Relaxed structures: Fm-3m Pb(100) on Fddd TiSi2(010)

5 cells of Pb(100) on 3 of TiSi2(010), with [001] along [101]; the film is strained by +1.2% and −2.2% in the plane and +1.0% along its normal. The learned potential PET-MAD placed the film on the substrate, for up to three pairs of terminations. DFT then relaxed up to 6 Å on each side of the interface, with the rest of the substrate held and the rest of the film rigid, and the same atoms of each slab alone.

The interface (Pb25Si36Ti18), relaxed in r2SCAN+rVV10:
79
Lattice="-2.3886 4.2541 0 -11.9431 -4.2541 0 0 0 38.4" pbc="T T F"
Si -8.37 -2.139 7.49
Si -5.982 2.115 7.49
Si -1.204 2.115 7.49
Ti -14.326 -0.002 8.023
Ti -9.549 -0.002 8.023
Ti -4.772 -0.002 8.023
Si -10.749 -2.124 8.765
Si -5.972 -2.124 8.765
Si -3.583 2.13 8.765
Si -11.941 0.001 9.169
Si -7.164 0.001 9.169
Si -2.387 0.001 9.169
Ti -8.362 -2.126 10.097
Ti -5.974 2.128 10.097
Ti -1.197 2.128 10.097
Si -9.555 0.001 10.78
Si -4.778 0.001 10.78
Si -0.001 0.001 10.78
Si -10.752 -2.128 11.337
Si -5.975 -2.128 11.337
Si -3.586 2.126 11.337
Ti -11.943 0.001 12.07
Ti -7.166 0.001 12.07
Ti -2.388 0.001 12.07
Si -8.36 -2.127 12.794
Si -5.972 2.127 12.794
Si -1.194 2.127 12.794
Si -9.555 0 13.416
Si -4.777 0 13.416
Si 0 0 13.416
Ti -10.749 -2.127 14.182
Ti -8.36 2.126 14.163
Ti -3.585 2.13 14.163
Si -11.943 0 14.852
Si -7.17 -0.005 14.883
Si -2.384 0.008 14.888
Si -5.969 2.128 15.446
Si -13.137 -2.121 15.482
Si -8.361 -2.132 15.481
Ti -11.937 -4.245 16.19
Ti -9.56 -0.008 16.192
Ti -4.776 0 16.161
Si -10.751 -2.126 17.016
Si -8.343 2.113 16.983
Si -3.6 2.141 16.988
Si -11.94 0.004 17.47
Si -7.098 -0.022 17.505
Si -2.445 0.021 17.522
Ti -8.353 -2.123 18.209
Ti -5.973 2.127 18.17
Ti -1.206 2.138 18.208
Si -4.767 0.007 18.785
Si -9.289 0.187 18.782
Si -2.589 4.128 18.785
Pb -11.929 0.015 20.374
Pb -3.854 2.146 20.498
Pb -8.075 2.162 20.534
Pb -8.677 -1.149 21.172
Pb -0.875 1.189 21.171
Pb -3.203 -0.413 23.467
Pb -6.383 0.482 23.463
Pb -10.759 -2.095 23.641
Pb -2.255 3.058 23.65
Pb -9.726 1.249 23.66
Pb -5.266 -1.673 26
Pb -8.61 -0.822 26
Pb -11.954 0.029 26
Pb -0.966 0.88 26
Pb -4.31 1.731 26
Pb -10.767 -2.102 28.585
Pb -3.123 -0.4 28.585
Pb -6.467 0.451 28.585
Pb -9.811 1.302 28.585
Pb -2.168 3.003 28.585
Pb -5.268 -1.678 30.978
Pb -8.612 -0.827 30.978
Pb -11.956 0.024 30.978
Pb -0.968 0.875 30.978
Pb -4.312 1.725 30.978

The strained slab of Fm-3m Pb(100) alone (Pb25), relaxed in r2SCAN+rVV10:
25
Lattice="-2.3886 4.2541 0 -11.9431 -4.2541 0 0 0 23.04" pbc="T T F"
Pb -5.28 -1.669 6.586
Pb -8.623 -0.827 6.577
Pb -11.964 0.043 6.578
Pb -0.977 0.879 6.581
Pb -4.319 1.74 6.583
Pb -10.795 -2.089 8.927
Pb -3.146 -0.39 8.928
Pb -6.492 0.459 8.931
Pb -9.834 1.309 8.929
Pb -2.19 3.01 8.927
Pb -5.27 -1.667 11.513
Pb -8.614 -0.817 11.513
Pb -11.958 0.034 11.513
Pb -0.971 0.885 11.513
Pb -4.315 1.736 11.513
Pb -10.771 -2.096 14.099
Pb -3.127 -0.395 14.099
Pb -6.471 0.456 14.099
Pb -9.816 1.307 14.099
Pb -2.172 3.008 14.099
Pb -5.272 -1.673 16.491
Pb -8.616 -0.822 16.491
Pb -11.96 0.029 16.491
Pb -0.973 0.88 16.491
Pb -4.317 1.73 16.491
